Relaxed point defects in Cd2BeZnS4 (I-4)

Each is one defect in a periodic cell, named by the atoms that it adds and removes. Nearby atoms may have rearranged, and its site needn't be the most stable one. Unless it was free, the lattice is the bulk crystal's, which may come from another functional.

Na in place of one Cd atom (Be6Cd11NaS24Zn6, charge +1), loosely relaxed in r2SCAN+rVV10:
48
Lattice="2.7689 -8.3067 -5.3129 2.7689 8.3067 -5.3129 8.3067 -2.7689 5.3129" pbc="T T T"
S 6.198 1.158 -8.413
Cd 5.587 -2.82 -7.997
Zn 8.118 -0.095 -7.712
Na 5.111 3.391 -7.504
S 4.7 0.82 -6.947
S 4.241 -4.472 -6.571
S 6.938 -1.497 -6.352
Be 5.859 -5.22 -5.628
Cd 2.778 -2.784 -5.317
Cd 13.699 -2.806 -5.287
Be 5.697 -0.194 -5.332
Cd 8.512 -3.009 -5.117
S 6.714 1.255 -4.176
S 12.174 -4.432 -4.104
S 4.397 -1.265 -4.106
S 10.081 -1.334 -4.069
S 4.49 4.218 -4.141
S 6.629 -4.355 -3.975
Cd 8.387 -0.006 -2.786
Zn 5.613 2.7 -2.756
Zn 11.128 -2.9 -2.74
Zn 5.558 -2.694 -2.685
Cd 2.772 0.002 -2.66
Cd 8.356 -5.649 -2.608
S 9.627 1.675 -1.392
S 7.071 3.837 -1.35
S 9.616 -9.408 -1.276
S 6.934 -7.202 -1.252
S 9.632 -3.88 -1.302
S 7.083 -1.567 -1.337
S 4.12 1.645 -1.294
S 1.439 -1.56 -1.233
S 4.215 -3.639 -1.113
Be 8.314 -2.734 -0.099
Be 8.304 2.675 -0.102
Be 8.312 -8.263 -0.039
Cd 5.56 -5.454 -0.04
Be 2.813 -2.629 0.008
Cd 5.548 -0.061 0.003
Cd 10.936 0.211 0.112
S 9.328 -6.885 1.131
S 7.159 -3.904 1.219
S 9.504 -1.485 1.17
S 7.194 1.421 1.207
S 3.744 -1.271 1.308
Zn 8.298 -5.396 2.541
Cd 5.451 -2.65 2.597
Zn 8.32 -0.063 2.596

Na in place of one Cd atom (Be6Cd11NaS24Zn6, charge +2, atomic moments summing to 0.7 μB), relaxed in r2SCAN+rVV10:
48
Lattice="2.7689 -8.3067 -5.3129 2.7689 8.3067 -5.3129 8.3067 -2.7689 5.3129" pbc="T T T"
S 6.207 1.252 -8.397
Cd 5.6 -2.801 -7.998
Zn 8.119 -0.073 -7.763
Na 4.851 3.441 -7.287
S 4.715 0.831 -6.949
S 4.259 -4.474 -6.592
S 6.962 -1.47 -6.377
Be 5.867 -5.223 -5.63
Cd 2.834 -2.781 -5.341
Cd 13.748 -2.783 -5.25
Be 5.715 -0.192 -5.339
Cd 8.53 -2.989 -5.143
S 6.712 1.251 -4.168
S 4.484 4.206 -4.156
S 12.194 -4.419 -4.119
S 4.412 -1.262 -4.109
S 10.087 -1.321 -4.056
S 6.65 -4.333 -3.995
Cd 8.371 -0.02 -2.776
Zn 11.152 -2.901 -2.744
Zn 5.567 -2.702 -2.701
Cd 2.797 -0.004 -2.653
Zn 5.601 2.696 -2.749
Cd 8.371 -5.628 -2.644
S 9.625 1.663 -1.391
S 7.073 3.835 -1.361
S 9.629 -9.428 -1.267
S 6.965 -7.202 -1.275
S 9.658 -3.884 -1.305
S 7.081 -1.593 -1.329
S 4.124 1.634 -1.286
S 4.184 -3.667 -1.173
S 1.444 -1.571 -1.241
Be 8.32 -8.299 -0.053
Cd 5.512 -5.504 -0.106
Be 8.335 -2.762 -0.096
Be 8.307 2.689 -0.107
Be 2.828 -2.637 0.017
Cd 5.565 -0.053 0.008
Cd 10.831 0.242 0.235
S 9.323 -6.848 1.094
S 7.136 -3.97 1.153
S 9.469 -1.529 1.214
S 7.215 1.425 1.202
S 3.773 -1.29 1.301
Zn 8.277 -5.39 2.573
Cd 5.474 -2.675 2.601
Zn 8.307 -0.061 2.609

Na in place of one Cd atom (Be12Cd23NaS48Zn12, charge -1), relaxed in r2SCAN+rVV10:
96
Lattice="-8.3067 -8.3067 -5.3129 8.3067 -8.3067 -5.3129 5.5378 -5.5378 10.6258" pbc="T T T"
S 1.715 -15.09 -9.369
Cd 0.016 -13.869 -8.03
S 1.303 -17.737 -6.579
S -4.199 -12.236 -6.56
S 1.271 -12.196 -6.582
Cd 2.736 -13.87 -5.353
Cd 2.762 -19.371 -5.304
Cd -2.734 -13.877 -5.32
Be 0.001 -11.072 -5.315
Be 5.506 -11.091 -5.277
S 4.421 -17.888 -4.069
S 1.107 -15.326 -4.064
S -1.113 -12.368 -4.054
S 4.365 -12.417 -4.069
S -4.413 -9.793 -4.066
S 1.121 -9.773 -4.061
S -1.128 -6.835 -4.066
S 4.41 -6.815 -4.069
S 6.589 -9.831 -4.046
Cd 2.766 -16.615 -2.66
Zn 0.004 -13.842 -2.65
Zn 5.53 -13.84 -2.653
Cd -2.772 -11.073 -2.655
Cd 2.772 -11.073 -2.659
Cd 8.29 -11.046 -2.705
Zn -5.541 -8.278 -2.687
Zn -0.001 -8.299 -2.654
Zn 5.535 -8.332 -2.687
Cd -2.776 -5.528 -2.659
Cd 2.768 -5.529 -2.661
S 4.018 -20.431 -1.258
S 7.021 -12.721 -1.265
S -4.05 -7.191 -1.258
S 7.021 -7.199 -1.281
S 4.06 -14.967 -1.247
S -1.484 -14.95 -1.246
S 1.475 -12.718 -1.245
S -1.467 -9.427 -1.246
S 4.045 -9.418 -1.247
S 1.469 -7.175 -1.247
S -1.493 -3.892 -1.241
Be 2.75 -19.351 -0.036
Cd -0.027 -16.585 0.04
Cd 5.537 -16.623 0
Be -2.768 -13.83 0.023
Be 2.767 -13.845 0.007
Be 8.305 -13.834 0.001
Cd -0.007 -11.081 0.018
Cd 5.54 -11.075 -0.032
Be -2.762 -8.295 0
Be 2.761 -8.3 0.005
Be 8.307 -8.314 -0.022
Cd 0 -5.516 0.003
Be 2.788 -2.795 -0.035
Na -0.002 -0.008 -0.001
S 3.878 -18.075 1.248
S 7.182 -15.133 1.247
S 3.896 -12.539 1.244
S 7.181 -9.604 1.235
S 1.643 -15.116 1.27
S 9.429 -12.552 1.26
S -1.646 -12.539 1.276
S 1.643 -9.594 1.255
S -1.639 -7.004 1.255
S 3.893 -7.013 1.26
S 1.662 -4.065 1.257
Zn 2.769 -16.609 2.655
Zn 8.303 -16.606 2.662
Cd -0.029 -13.858 2.713
Cd 5.535 -13.845 2.651
Cd 11.1 -13.813 2.708
Zn -2.799 -11.068 2.685
Zn 2.769 -11.069 2.657
Zn 8.305 -11.069 2.653
Cd 0.001 -8.296 2.669
Cd 5.551 -8.308 2.654
Zn 2.773 -5.526 2.662
S 4.243 -15.483 4.064
S 9.775 -15.495 4.062
S 1.302 -12.178 4.058
S 6.83 -12.203 4.055
S -1.282 -9.947 4.066
S 4.251 -9.95 4.056
S 9.729 -9.905 4.066
S 1.301 -6.645 4.066
S 4.244 -4.409 4.077
Cd 2.749 -13.842 5.311
Cd 8.319 -13.841 5.313
Be 0.025 -11.053 5.345
Be 5.536 -11.083 5.307
Cd 2.806 -8.269 5.322
S 6.641 -9.794 6.565
S 1.158 -9.73 6.56
S 4.432 -6.816 6.595
Zn 5.558 -8.307 8.005
S 7.062 -7.254 9.363
